Relaxed structures from a DFT study of HCOOH adsorbed on Ru(0001) precovered with 9.8 CO per nm²

They can include metastable forms and reference structures, such as a clean host or a free molecule. Learned potentials proposed many of the starting structures, and made any amorphous part.

A slab (C11H2O12Ru64), relaxed in rev-vdW-DF2 with the first 32 atoms held:
89
Lattice="10.8425 0 0 -5.4212 9.3898 0 0 0 25" pbc="T T F"
Ru 0 1.565 6
Ru 2.711 1.565 6
Ru 5.421 1.565 6
Ru 8.132 1.565 6
Ru -1.355 3.912 6
Ru 1.355 3.912 6
Ru 4.066 3.912 6
Ru 6.777 3.912 6
Ru -2.711 6.26 6
Ru 0 6.26 6
Ru 2.711 6.26 6
Ru 5.421 6.26 6
Ru -4.066 8.607 6
Ru -1.355 8.607 6
Ru 1.355 8.607 6
Ru 4.066 8.607 6
Ru 1.355 0.783 8.138
Ru 4.066 0.783 8.138
Ru 6.777 0.783 8.138
Ru 9.487 0.783 8.138
Ru 0 3.13 8.138
Ru 2.711 3.13 8.138
Ru 5.421 3.13 8.138
Ru 8.132 3.13 8.138
Ru -1.355 5.477 8.138
Ru 1.355 5.477 8.138
Ru 4.066 5.477 8.138
Ru 6.777 5.477 8.138
Ru -2.711 7.825 8.138
Ru 0 7.825 8.138
Ru 2.711 7.825 8.138
Ru 5.421 7.825 8.138
Ru 0.014 1.569 10.242
Ru 8.129 1.575 10.241
Ru -1.35 3.909 10.25
Ru 1.359 3.898 10.241
Ru 4.074 3.92 10.238
Ru 6.788 3.899 10.243
Ru -2.693 6.257 10.243
Ru -0.01 6.257 10.241
Ru -4.069 8.597 10.238
Ru 1.372 8.598 10.235
Ru 2.711 1.565 10.273
Ru 5.429 1.562 10.269
Ru 2.731 6.263 10.259
Ru 5.413 6.265 10.264
Ru -1.349 8.602 10.269
Ru 4.074 8.588 10.26
Ru 4.06 0.786 12.341
Ru 1.353 0.809 12.418
Ru 6.793 0.805 12.41
Ru 9.49 0.758 12.361
Ru 0.02 3.119 12.405
Ru 2.686 3.119 12.416
Ru 5.45 3.12 12.422
Ru 8.12 3.119 12.395
Ru -1.352 5.493 12.395
Ru 1.377 5.487 12.361
Ru 4.069 5.514 12.36
Ru 6.765 5.484 12.367
Ru -2.687 7.805 12.423
Ru -0.011 7.799 12.41
Ru 2.736 7.81 12.369
Ru 5.392 7.804 12.359
C -1.317 3.892 13.85
C 1.277 8.652 13.819
C 1.384 2.328 13.93
C 6.648 2.278 13.94
C 4.082 3.745 13.852
C -1.361 7.191 13.94
C -3.909 8.68 13.854
C 9.486 0.697 14.276
C 1.426 5.522 14.276
C 6.719 5.512 14.283
O 4.173 0.721 14.503
O -1.367 3.919 15.033
O 4.06 3.947 15.022
O -4.094 8.597 15.024
O 1.399 8.582 15.01
O 1.353 2.348 15.113
O 6.719 2.299 15.118
O -1.341 7.118 15.119
O 9.482 0.679 15.425
O 1.437 5.535 15.425
O 6.705 5.52 15.431
C 3.979 0.845 15.717
H 3.107 1.364 16.141
H 0.139 9.304 16.181
O 4.792 0.368 16.623

A slab (C11H2O12Ru64), relaxed in rev-vdW-DF2 with the first 32 atoms held:
89
Lattice="10.8425 0 0 -5.4212 9.3898 0 0 0 25" pbc="T T F"
Ru 0 1.565 6
Ru 2.711 1.565 6
Ru 5.421 1.565 6
Ru 8.132 1.565 6
Ru -1.355 3.912 6
Ru 1.355 3.912 6
Ru 4.066 3.912 6
Ru 6.777 3.912 6
Ru -2.711 6.26 6
Ru 0 6.26 6
Ru 2.711 6.26 6
Ru 5.421 6.26 6
Ru -4.066 8.607 6
Ru -1.355 8.607 6
Ru 1.355 8.607 6
Ru 4.066 8.607 6
Ru 1.355 0.783 8.138
Ru 4.066 0.783 8.138
Ru 6.777 0.783 8.138
Ru 9.487 0.783 8.138
Ru 0 3.13 8.138
Ru 2.711 3.13 8.138
Ru 5.421 3.13 8.138
Ru 8.132 3.13 8.138
Ru -1.355 5.477 8.138
Ru 1.355 5.477 8.138
Ru 4.066 5.477 8.138
Ru 6.777 5.477 8.138
Ru -2.711 7.825 8.138
Ru 0 7.825 8.138
Ru 2.711 7.825 8.138
Ru 5.421 7.825 8.138
Ru 0.02 1.572 10.248
Ru 1.36 3.891 10.248
Ru 4.072 3.925 10.222
Ru 6.785 3.893 10.248
Ru -2.689 6.262 10.247
Ru -4.074 8.596 10.222
Ru 1.374 8.597 10.218
Ru 2.716 1.562 10.28
Ru 5.429 1.56 10.276
Ru 8.124 1.572 10.251
Ru -1.35 3.91 10.252
Ru -0.01 6.264 10.251
Ru 2.723 6.256 10.251
Ru 5.418 6.262 10.254
Ru -1.346 8.604 10.276
Ru 4.076 8.598 10.252
Ru 4.064 0.785 12.349
Ru -0.009 3.136 12.342
Ru 8.146 3.133 12.341
Ru -1.35 5.464 12.341
Ru 1.349 0.807 12.408
Ru 6.79 0.805 12.406
Ru 9.493 0.816 12.373
Ru 2.687 3.124 12.407
Ru 5.444 3.124 12.414
Ru 1.328 5.456 12.373
Ru 4.073 5.496 12.412
Ru 6.805 5.462 12.375
Ru -2.693 7.809 12.415
Ru -0.012 7.803 12.406
Ru 2.732 7.813 12.424
Ru 5.41 7.81 12.411
C 1.387 8.591 13.848
C 1.498 2.264 13.9
C 6.59 2.25 13.917
C 4.091 3.858 13.869
C 4.002 7.07 13.943
C -1.364 7.262 13.919
C -3.999 8.62 13.869
C 9.487 0.877 14.286
C 1.268 5.431 14.286
C 6.85 5.438 14.289
O 4.157 0.735 14.496
O 1.358 8.608 15.046
O 6.763 2.331 15.082
O 1.319 2.369 15.066
O 4.061 3.88 15.055
O 4.056 7.046 15.12
O -1.348 7.074 15.085
O -4.039 8.631 15.055
O 9.481 0.897 15.435
O 1.245 5.428 15.435
O 6.863 5.43 15.437
C 3.966 0.858 15.712
H 3.091 1.37 16.138
H 0.135 9.328 16.157
O 4.788 0.387 16.61

A slab (C11H2O12Ru64), relaxed in rev-vdW-DF2 with the first 32 atoms held:
89
Lattice="10.8425 0 0 -5.4212 9.3898 0 0 0 25" pbc="T T F"
Ru 0 1.565 6
Ru 2.711 1.565 6
Ru 5.421 1.565 6
Ru 8.132 1.565 6
Ru -1.355 3.912 6
Ru 1.355 3.912 6
Ru 4.066 3.912 6
Ru 6.777 3.912 6
Ru -2.711 6.26 6
Ru 0 6.26 6
Ru 2.711 6.26 6
Ru 5.421 6.26 6
Ru -4.066 8.607 6
Ru -1.355 8.607 6
Ru 1.355 8.607 6
Ru 4.066 8.607 6
Ru 1.355 0.783 8.138
Ru 4.066 0.783 8.138
Ru 6.777 0.783 8.138
Ru 9.487 0.783 8.138
Ru 0 3.13 8.138
Ru 2.711 3.13 8.138
Ru 5.421 3.13 8.138
Ru 8.132 3.13 8.138
Ru -1.355 5.477 8.138
Ru 1.355 5.477 8.138
Ru 4.066 5.477 8.138
Ru 6.777 5.477 8.138
Ru -2.711 7.825 8.138
Ru 0 7.825 8.138
Ru 2.711 7.825 8.138
Ru 5.421 7.825 8.138
Ru 0.018 1.573 10.231
Ru 8.122 1.572 10.232
Ru 1.359 3.9 10.241
Ru 4.072 3.916 10.237
Ru 6.783 3.9 10.241
Ru -4.064 8.597 10.236
Ru 1.363 8.595 10.238
Ru 4.071 8.59 10.243
Ru 2.716 1.563 10.277
Ru 5.428 1.562 10.277
Ru -1.345 3.911 10.251
Ru -2.694 6.264 10.254
Ru -0.007 6.265 10.257
Ru 2.729 6.259 10.256
Ru 5.41 6.259 10.254
Ru -1.35 8.604 10.284
Ru 4.082 0.755 12.349
Ru 9.489 0.792 12.327
Ru 1.346 0.804 12.422
Ru 6.788 0.809 12.422
Ru 0.014 3.123 12.4
Ru 2.683 3.123 12.418
Ru 5.455 3.122 12.416
Ru 8.123 3.121 12.403
Ru -1.354 5.519 12.357
Ru 1.342 5.48 12.368
Ru 4.066 5.492 12.409
Ru 6.795 5.483 12.365
Ru -2.684 7.802 12.357
Ru -0.033 7.797 12.354
Ru 2.732 7.809 12.433
Ru 5.401 7.808 12.43
C -1.345 3.84 13.827
C -4.127 8.647 13.821
C 1.411 8.656 13.835
C 1.505 2.237 13.947
C 6.682 2.295 13.933
C 4.079 3.786 13.867
C 4.061 7.116 13.954
C 9.495 0.804 14.251
C 1.332 5.48 14.285
C 6.811 5.493 14.28
O 3.966 0.604 14.475
O -1.344 4.023 14.999
O -3.968 8.518 15.004
O 1.184 8.538 14.997
O 1.445 2.276 15.126
O 6.765 2.333 15.113
O 4.075 3.852 15.052
O 4.066 7.057 15.132
O 9.499 0.81 15.399
O 1.339 5.474 15.433
O 6.81 5.492 15.429
C 4.191 0.752 15.683
H 5.054 1.305 16.078
H -2.787 9.199 16.166
O 3.411 0.256 16.606

A slab (C11H2O12Ru64), relaxed in rev-vdW-DF2 with the first 32 atoms held:
89
Lattice="10.8425 0 0 -5.4212 9.3898 0 0 0 25" pbc="T T F"
Ru 0 1.565 6
Ru 2.711 1.565 6
Ru 5.421 1.565 6
Ru 8.132 1.565 6
Ru -1.355 3.912 6
Ru 1.355 3.912 6
Ru 4.066 3.912 6
Ru 6.777 3.912 6
Ru -2.711 6.26 6
Ru 0 6.26 6
Ru 2.711 6.26 6
Ru 5.421 6.26 6
Ru -4.066 8.607 6
Ru -1.355 8.607 6
Ru 1.355 8.607 6
Ru 4.066 8.607 6
Ru 1.355 0.783 8.138
Ru 4.066 0.783 8.138
Ru 6.777 0.783 8.138
Ru 9.487 0.783 8.138
Ru 0 3.13 8.138
Ru 2.711 3.13 8.138
Ru 5.421 3.13 8.138
Ru 8.132 3.13 8.138
Ru -1.355 5.477 8.138
Ru 1.355 5.477 8.138
Ru 4.066 5.477 8.138
Ru 6.777 5.477 8.138
Ru -2.711 7.825 8.138
Ru 0 7.825 8.138
Ru 2.711 7.825 8.138
Ru 5.421 7.825 8.138
Ru 0.02 1.564 10.238
Ru 2.697 1.566 10.239
Ru -2.696 6.269 10.238
Ru 5.413 6.272 10.238
Ru -1.356 8.592 10.238
Ru 4.079 8.592 10.237
Ru 5.442 1.563 10.261
Ru 8.124 1.566 10.265
Ru -1.369 3.897 10.267
Ru 1.361 3.9 10.252
Ru 4.087 3.9 10.254
Ru 6.785 3.896 10.255
Ru -0.007 6.263 10.255
Ru 2.724 6.261 10.253
Ru -4.06 8.604 10.276
Ru 1.361 8.627 10.267
Ru 5.422 3.132 12.333
Ru 1.357 5.473 12.265
Ru 6.775 5.475 12.349
Ru 1.358 0.8 12.393
Ru 4.067 0.787 12.352
Ru 6.786 0.803 12.386
Ru 9.499 0.778 12.356
Ru 0.035 3.124 12.438
Ru 2.681 3.124 12.448
Ru 8.112 3.116 12.361
Ru -1.341 5.51 12.436
Ru 4.057 5.506 12.446
Ru -2.687 7.811 12.401
Ru -0.025 7.794 12.433
Ru 2.736 7.795 12.435
Ru 5.407 7.815 12.393
C 1.357 8.374 13.846
C -4.042 8.607 13.83
C -1.172 4.01 13.876
C 3.956 3.979 13.864
C 1.381 2.617 13.995
C 3.847 6.898 13.991
C -1.195 6.953 13.978
C 6.776 5.521 14.249
C 4.059 0.781 14.254
C 9.544 0.759 14.257
O 6.959 2.195 14.284
O 4.191 3.847 15.021
O -1.366 3.908 15.043
O 1.35 8.531 15.04
O -4.065 8.617 15.016
O 1.368 2.509 15.166
O -1.27 6.995 15.153
O 3.937 6.959 15.163
O 4.055 0.771 15.406
O 9.562 0.751 15.409
O 6.78 5.555 15.401
C 6.952 2.352 15.534
H 6.708 0.504 15.943
H 7.1 3.346 15.976
O 6.781 1.407 16.391

A slab (C11H2O12Ru64), relaxed in rev-vdW-DF2 with the first 32 atoms held:
89
Lattice="10.8425 0 0 -5.4212 9.3898 0 0 0 25" pbc="T T F"
Ru 0 1.565 6
Ru 2.711 1.565 6
Ru 5.421 1.565 6
Ru 8.132 1.565 6
Ru -1.355 3.912 6
Ru 1.355 3.912 6
Ru 4.066 3.912 6
Ru 6.777 3.912 6
Ru -2.711 6.26 6
Ru 0 6.26 6
Ru 2.711 6.26 6
Ru 5.421 6.26 6
Ru -4.066 8.607 6
Ru -1.355 8.607 6
Ru 1.355 8.607 6
Ru 4.066 8.607 6
Ru 1.355 0.783 8.138
Ru 4.066 0.783 8.138
Ru 6.777 0.783 8.138
Ru 9.487 0.783 8.138
Ru 0 3.13 8.138
Ru 2.711 3.13 8.138
Ru 5.421 3.13 8.138
Ru 8.132 3.13 8.138
Ru -1.355 5.477 8.138
Ru 1.355 5.477 8.138
Ru 4.066 5.477 8.138
Ru 6.777 5.477 8.138
Ru -2.711 7.825 8.138
Ru 0 7.825 8.138
Ru 2.711 7.825 8.138
Ru 5.421 7.825 8.138
Ru 0.013 1.567 10.239
Ru 1.36 3.895 10.231
Ru 4.077 3.916 10.239
Ru -2.695 6.26 10.242
Ru -0.013 6.263 10.232
Ru 2.73 6.261 10.243
Ru -4.064 8.6 10.237
Ru 1.37 8.606 10.235
Ru 2.713 1.562 10.279
Ru 5.429 1.559 10.284
Ru 8.123 1.568 10.257
Ru -1.35 3.907 10.251
Ru 6.783 3.896 10.253
Ru 5.416 6.268 10.256
Ru -1.348 8.604 10.277
Ru 4.078 8.592 10.254
Ru 4.085 0.806 12.349
Ru 1.349 5.473 12.328
Ru 1.345 0.81 12.411
Ru 6.787 0.82 12.358
Ru 9.477 0.791 12.367
Ru 0.015 3.12 12.405
Ru 2.687 3.122 12.421
Ru 5.458 3.115 12.352
Ru 8.099 3.108 12.356
Ru -1.351 5.486 12.396
Ru 4.072 5.496 12.433
Ru 6.784 5.458 12.366
Ru -2.685 7.802 12.422
Ru -0.011 7.8 12.426
Ru 2.739 7.809 12.427
Ru 5.41 7.815 12.41
C -1.277 3.93 13.828
C 4.007 3.916 13.837
C 1.361 8.522 13.818
C 1.435 2.324 13.929
C -3.956 8.653 13.867
C 4.011 7.021 13.952
C -1.341 7.262 13.955
C 9.463 0.806 14.282
C 6.791 5.449 14.282
C 1.337 5.48 14.252
O 4.27 0.79 14.473
O 4.205 3.8 15.005
O -1.451 3.872 15
O 1.391 8.746 14.997
O 1.373 2.351 15.111
O 4.06 7.037 15.13
O -1.336 7.171 15.132
O -4.018 8.649 15.051
O 9.466 0.81 15.431
O 1.331 5.486 15.4
O 6.793 5.459 15.431
C 4.039 0.922 15.682
H 3.133 1.401 16.08
H 5.635 0.044 16.159
O 4.864 0.499 16.602
